Relaxed structures from a DFT study of the reaction PH3(g) → PH2* + H* (dissociative adsorption; PH2 goes to the Ge atom and H to the Sn atom) at the two atoms of one dimer (bare Ge and bare Sn) on clean Ge(001)-2×1

They can include metastable forms and reference structures, such as a clean host or a free molecule. Learned potentials proposed many of the starting structures, and made any amorphous part.

A slab (Ge111H35PSn), relaxed in r2SCAN+rVV10 with the first 64 atoms held:
148
Lattice="16.001 0 0 0 16.001 0 0 0 25" pbc="T T F"
H 2 0.829 6
H 6 0.829 6
H 10.001 0.829 6
H 14.001 0.829 6
H 2 3.171 6
H 6 3.171 6
H 10.001 3.171 6
H 14.001 3.171 6
H 2 4.829 6
H 6 4.829 6
H 10.001 4.829 6
H 14.001 4.829 6
H 2 7.171 6
H 6 7.171 6
H 10.001 7.171 6
H 14.001 7.171 6
H 2 8.83 6
H 6 8.83 6
H 10.001 8.83 6
H 14.001 8.83 6
H 2 11.172 6
H 6 11.172 6
H 10.001 11.172 6
H 14.001 11.172 6
H 2 12.83 6
H 6 12.83 6
H 10.001 12.83 6
H 14.001 12.83 6
H 2 15.172 6
H 6 15.172 6
H 10.001 15.172 6
H 14.001 15.172 6
Ge 2 2 7
Ge 6 2 7
Ge 10.001 2 7
Ge 14.001 2 7
Ge 2 6 7
Ge 6 6 7
Ge 10.001 6 7
Ge 14.001 6 7
Ge 2 10.001 7
Ge 6 10.001 7
Ge 10.001 10.001 7
Ge 14.001 10.001 7
Ge 2 14.001 7
Ge 6 14.001 7
Ge 10.001 14.001 7
Ge 14.001 14.001 7
Ge 0 2 8.414
Ge 4 2 8.414
Ge 8.001 2 8.414
Ge 12.001 2 8.414
Ge 0 6 8.414
Ge 4 6 8.414
Ge 8.001 6 8.414
Ge 12.001 6 8.414
Ge 0 10.001 8.414
Ge 4 10.001 8.414
Ge 8.001 10.001 8.414
Ge 12.001 10.001 8.414
Ge 0 14.001 8.414
Ge 4 14.001 8.414
Ge 8.001 14.001 8.414
Ge 12.001 14.001 8.414
Ge 4.065 0 9.824
Ge 7.991 0 9.825
Ge 12.064 0 9.824
Ge 15.989 0 9.825
Ge 4.014 3.999 9.823
Ge 7.949 4.001 9.828
Ge 12.014 3.997 9.823
Ge 15.939 3.999 9.822
Ge 4.06 8 9.822
Ge 7.987 8.001 9.822
Ge 12.056 8 9.824
Ge 15.978 8.001 9.827
Ge 4.014 12.002 9.823
Ge 7.949 12.001 9.828
Ge 12.015 12.003 9.822
Ge 15.939 12.003 9.822
Ge 2.034 0.001 11.144
Ge 10.035 -0.001 11.148
Ge 1.968 3.999 11.144
Ge 2.027 8.001 11.14
Ge 10.026 8 11.147
Ge 1.968 12.002 11.144
Ge 9.981 4.008 11.158
Ge 9.982 11.989 11.157
Ge 6.033 0 11.329
Ge 14.032 0 11.329
Ge 5.972 3.997 11.323
Ge 13.971 3.997 11.324
Ge 6.027 8.001 11.323
Ge 14.02 8.001 11.334
Ge 5.972 12.005 11.323
Ge 13.971 12.005 11.324
Ge 1.998 2.001 12.535
Ge 10.002 1.998 12.541
Ge 1.993 6.003 12.53
Ge 9.993 6.008 12.536
Ge 1.993 9.999 12.531
Ge 9.992 9.992 12.538
Ge 1.999 14.001 12.534
Ge 10.002 13.999 12.537
Ge 6.001 2.001 12.789
Ge 13.996 1.999 12.79
Ge 5.998 5.996 12.779
Ge 13.982 5.991 12.787
Ge 5.998 10.006 12.777
Ge 13.982 10.011 12.786
Ge 6.001 14.002 12.79
Ge 13.995 14.003 12.792
Ge 11.916 1.85 14.142
Ge 3.914 1.872 14.128
Ge 0.083 2.125 14.127
Ge 8.084 2.128 14.134
Ge 0.076 5.862 14.12
Ge 8.098 5.874 14.081
Ge 3.911 6.124 14.115
Ge 11.901 6.094 14.133
Ge 3.912 9.881 14.115
Ge 11.902 9.911 14.134
Ge 0.075 10.136 14.12
Ge 8.097 10.128 14.081
Ge 0.084 13.872 14.127
Ge 8.087 13.876 14.131
Ge 3.914 14.133 14.128
Ge 11.913 14.155 14.14
Ge 8.989 0.002 14.93
Ge 3.011 3.999 14.913
Ge 10.996 3.969 14.883
Ge 0.957 7.998 14.908
Ge 3.011 12.006 14.913
Ge 10.997 12.036 14.885
Ge 0.985 15.999 14.916
Ge 8.761 8.002 15.151
Ge 3.376 0.002 15.74
Ge 0.621 3.998 15.738
Ge 8.617 4.017 15.713
Ge 3.352 8.003 15.707
Ge 0.621 11.999 15.737
Ge 8.616 11.987 15.714
Ge 11.38 0.002 15.758
Sn 11.407 8.002 16.024
H 5.946 8.002 16.794
P 7.34 7.998 17.059
H 7.448 6.903 17.939
H 7.451 9.082 17.953

A slab (Ge111H35PSn), relaxed in r2SCAN+rVV10 with the first 64 atoms held:
148
Lattice="16.001 0 0 0 16.001 0 0 0 25" pbc="T T F"
H 2 0.829 6
H 6 0.829 6
H 10.001 0.829 6
H 14.001 0.829 6
H 2 3.171 6
H 6 3.171 6
H 10.001 3.171 6
H 14.001 3.171 6
H 2 4.829 6
H 6 4.829 6
H 10.001 4.829 6
H 14.001 4.829 6
H 2 7.171 6
H 6 7.171 6
H 10.001 7.171 6
H 14.001 7.171 6
H 2 8.83 6
H 6 8.83 6
H 10.001 8.83 6
H 14.001 8.83 6
H 2 11.172 6
H 6 11.172 6
H 10.001 11.172 6
H 14.001 11.172 6
H 2 12.83 6
H 6 12.83 6
H 10.001 12.83 6
H 14.001 12.83 6
H 2 15.172 6
H 6 15.172 6
H 10.001 15.172 6
H 14.001 15.172 6
Ge 2 2 7
Ge 6 2 7
Ge 10.001 2 7
Ge 14.001 2 7
Ge 2 6 7
Ge 6 6 7
Ge 10.001 6 7
Ge 14.001 6 7
Ge 2 10.001 7
Ge 6 10.001 7
Ge 10.001 10.001 7
Ge 14.001 10.001 7
Ge 2 14.001 7
Ge 6 14.001 7
Ge 10.001 14.001 7
Ge 14.001 14.001 7
Ge 0 2 8.414
Ge 4 2 8.414
Ge 8.001 2 8.414
Ge 12.001 2 8.414
Ge 0 6 8.414
Ge 4 6 8.414
Ge 8.001 6 8.414
Ge 12.001 6 8.414
Ge 0 10.001 8.414
Ge 4 10.001 8.414
Ge 8.001 10.001 8.414
Ge 12.001 10.001 8.414
Ge 0 14.001 8.414
Ge 4 14.001 8.414
Ge 8.001 14.001 8.414
Ge 12.001 14.001 8.414
Ge 4.066 0 9.824
Ge 7.991 0.001 9.825
Ge 12.065 0 9.823
Ge 15.988 0 9.824
Ge 4.014 3.999 9.823
Ge 7.948 4.001 9.828
Ge 12.014 3.997 9.822
Ge 15.938 3.999 9.822
Ge 4.061 8 9.822
Ge 7.987 8.001 9.822
Ge 12.056 8.001 9.824
Ge 15.978 8.001 9.827
Ge 4.014 12.002 9.823
Ge 7.948 12.001 9.828
Ge 12.014 12.003 9.823
Ge 15.937 12.003 9.821
Ge 2.034 0.001 11.143
Ge 10.036 0.001 11.147
Ge 1.967 3.999 11.143
Ge 2.028 8 11.138
Ge 10.026 8.001 11.147
Ge 1.967 12.001 11.142
Ge 9.98 4.01 11.157
Ge 9.98 11.989 11.157
Ge 6.033 0.001 11.329
Ge 14.032 0 11.329
Ge 5.972 3.998 11.323
Ge 13.97 3.997 11.324
Ge 6.027 8 11.324
Ge 14.019 8.001 11.334
Ge 5.971 12.005 11.322
Ge 13.97 12.005 11.324
Ge 1.998 2 12.534
Ge 10.003 2.001 12.54
Ge 1.994 6.002 12.53
Ge 9.991 6.008 12.536
Ge 1.991 9.999 12.529
Ge 9.989 9.993 12.541
Ge 1.998 14.001 12.532
Ge 10.001 14.001 12.536
Ge 6 2.001 12.789
Ge 13.996 1.999 12.789
Ge 5.998 5.996 12.78
Ge 13.982 5.991 12.786
Ge 5.997 10.006 12.776
Ge 13.981 10.011 12.785
Ge 6 14.001 12.789
Ge 13.995 14.003 12.791
Ge 11.917 1.848 14.141
Ge 3.914 1.871 14.127
Ge 0.082 2.127 14.127
Ge 8.084 2.126 14.132
Ge 0.075 5.863 14.12
Ge 8.098 5.873 14.081
Ge 3.912 6.125 14.117
Ge 11.901 6.092 14.131
Ge 3.911 9.878 14.114
Ge 11.902 9.909 14.134
Ge 0.073 10.136 14.12
Ge 8.093 10.13 14.085
Ge 0.084 13.873 14.125
Ge 8.085 13.874 14.13
Ge 3.913 14.133 14.126
Ge 11.913 14.155 14.138
Ge 0.985 0 14.914
Ge 8.987 0 14.929
Ge 3.01 3.999 14.912
Ge 10.999 3.967 14.883
Ge 0.958 8 14.91
Ge 3.01 12.005 14.91
Ge 10.996 12.035 14.883
Ge 8.759 8.001 15.151
Ge 3.376 0.001 15.739
Ge 0.62 3.999 15.737
Ge 8.62 4.014 15.713
Ge 3.354 8.003 15.71
Ge 0.621 12.001 15.736
Ge 8.616 11.988 15.714
Ge 11.378 0 15.758
Sn 11.403 7.999 16.02
H 5.974 7.984 16.863
P 7.374 7.957 17.085
H 7.497 6.822 17.909
H 7.524 8.994 18.026

A slab (Ge111H35PSn), relaxed in r2SCAN+rVV10 with the first 64 atoms held:
148
Lattice="16.001 0 0 0 16.001 0 0 0 25" pbc="T T F"
H 2 0.829 6
H 6 0.829 6
H 10.001 0.829 6
H 14.001 0.829 6
H 2 3.171 6
H 6 3.171 6
H 10.001 3.171 6
H 14.001 3.171 6
H 2 4.829 6
H 6 4.829 6
H 10.001 4.829 6
H 14.001 4.829 6
H 2 7.171 6
H 6 7.171 6
H 10.001 7.171 6
H 14.001 7.171 6
H 2 8.83 6
H 6 8.83 6
H 10.001 8.83 6
H 14.001 8.83 6
H 2 11.172 6
H 6 11.172 6
H 10.001 11.172 6
H 14.001 11.172 6
H 2 12.83 6
H 6 12.83 6
H 10.001 12.83 6
H 14.001 12.83 6
H 2 15.172 6
H 6 15.172 6
H 10.001 15.172 6
H 14.001 15.172 6
Ge 2 2 7
Ge 6 2 7
Ge 10.001 2 7
Ge 14.001 2 7
Ge 2 6 7
Ge 6 6 7
Ge 10.001 6 7
Ge 14.001 6 7
Ge 2 10.001 7
Ge 6 10.001 7
Ge 10.001 10.001 7
Ge 14.001 10.001 7
Ge 2 14.001 7
Ge 6 14.001 7
Ge 10.001 14.001 7
Ge 14.001 14.001 7
Ge 0 2 8.414
Ge 4 2 8.414
Ge 8.001 2 8.414
Ge 12.001 2 8.414
Ge 0 6 8.414
Ge 4 6 8.414
Ge 8.001 6 8.414
Ge 12.001 6 8.414
Ge 0 10.001 8.414
Ge 4 10.001 8.414
Ge 8.001 10.001 8.414
Ge 12.001 10.001 8.414
Ge 0 14.001 8.414
Ge 4 14.001 8.414
Ge 8.001 14.001 8.414
Ge 12.001 14.001 8.414
Ge 4.065 -0.001 9.825
Ge 7.981 0.005 9.819
Ge 12.06 0 9.824
Ge 15.99 0 9.823
Ge 4.015 3.999 9.823
Ge 7.945 4.001 9.829
Ge 12.008 4.001 9.829
Ge 15.941 3.998 9.82
Ge 4.063 8.001 9.824
Ge 7.982 7.999 9.821
Ge 12.056 8 9.827
Ge 15.983 8.001 9.826
Ge 4.016 12.002 9.823
Ge 7.946 11.999 9.826
Ge 12.009 11.999 9.825
Ge 15.943 12.003 9.819
Ge 2.034 0 11.146
Ge 10.021 0.008 11.135
Ge 1.97 3.999 11.143
Ge 2.03 8 11.144
Ge 10.018 8.006 11.145
Ge 1.971 12 11.142
Ge 9.97 4.015 11.17
Ge 9.971 11.989 11.162
Ge 14.034 -0.001 11.323
Ge 5.972 3.997 11.326
Ge 13.975 3.992 11.32
Ge 6.03 8.004 11.33
Ge 14.026 7.998 11.332
Ge 5.974 12.004 11.323
Ge 13.977 12.004 11.315
Ge 6.033 15.998 11.332
Ge 2.004 2.001 12.535
Ge 10.007 2 12.544
Ge 2.002 5.999 12.532
Ge 2.005 10.001 12.532
Ge 2.006 13.999 12.533
Ge 10.004 14.015 12.509
Ge 10.005 6.028 12.556
Ge 10.015 9.977 12.55
Ge 6.006 1.999 12.791
Ge 14.007 1.994 12.786
Ge 5.999 5.996 12.782
Ge 14.008 5.984 12.78
Ge 6.013 10.01 12.785
Ge 14.004 10.011 12.775
Ge 6.019 13.997 12.794
Ge 14.002 14.001 12.78
Ge 11.931 1.833 14.14
Ge 3.919 1.873 14.129
Ge 0.09 2.126 14.127
Ge 8.092 2.123 14.139
Ge 0.088 5.864 14.124
Ge 8.075 5.877 14.132
Ge 3.915 6.129 14.123
Ge 11.937 6.066 14.128
Ge 3.921 9.874 14.123
Ge 11.918 9.904 14.097
Ge 0.085 10.127 14.117
Ge 8.093 10.145 14.135
Ge 0.086 13.873 14.122
Ge 8.115 13.858 14.128
Ge 3.922 14.131 14.126
Ge 11.887 14.139 14.062
Ge 3.017 4.001 14.915
Ge 11.015 3.951 14.895
Ge 0.983 7.997 14.904
Ge 3.022 12.003 14.92
Ge 0.991 15.999 14.913
Ge 9.001 15.993 14.909
Ge 8.901 8.008 14.966
Ge 11.142 12.025 15.082
Ge 3.38 0 15.738
Ge 0.626 3.998 15.74
Ge 8.632 4 15.733
Ge 3.373 8.002 15.732
Ge 0.625 11.998 15.727
Ge 11.39 15.961 15.721
Ge 8.644 12.006 15.777
Sn 11.445 7.999 15.969
P 12.369 12.076 17.162
H 13.301 11.04 17.366
H 13.18 13.211 17.357
H 11.67 12.043 18.386
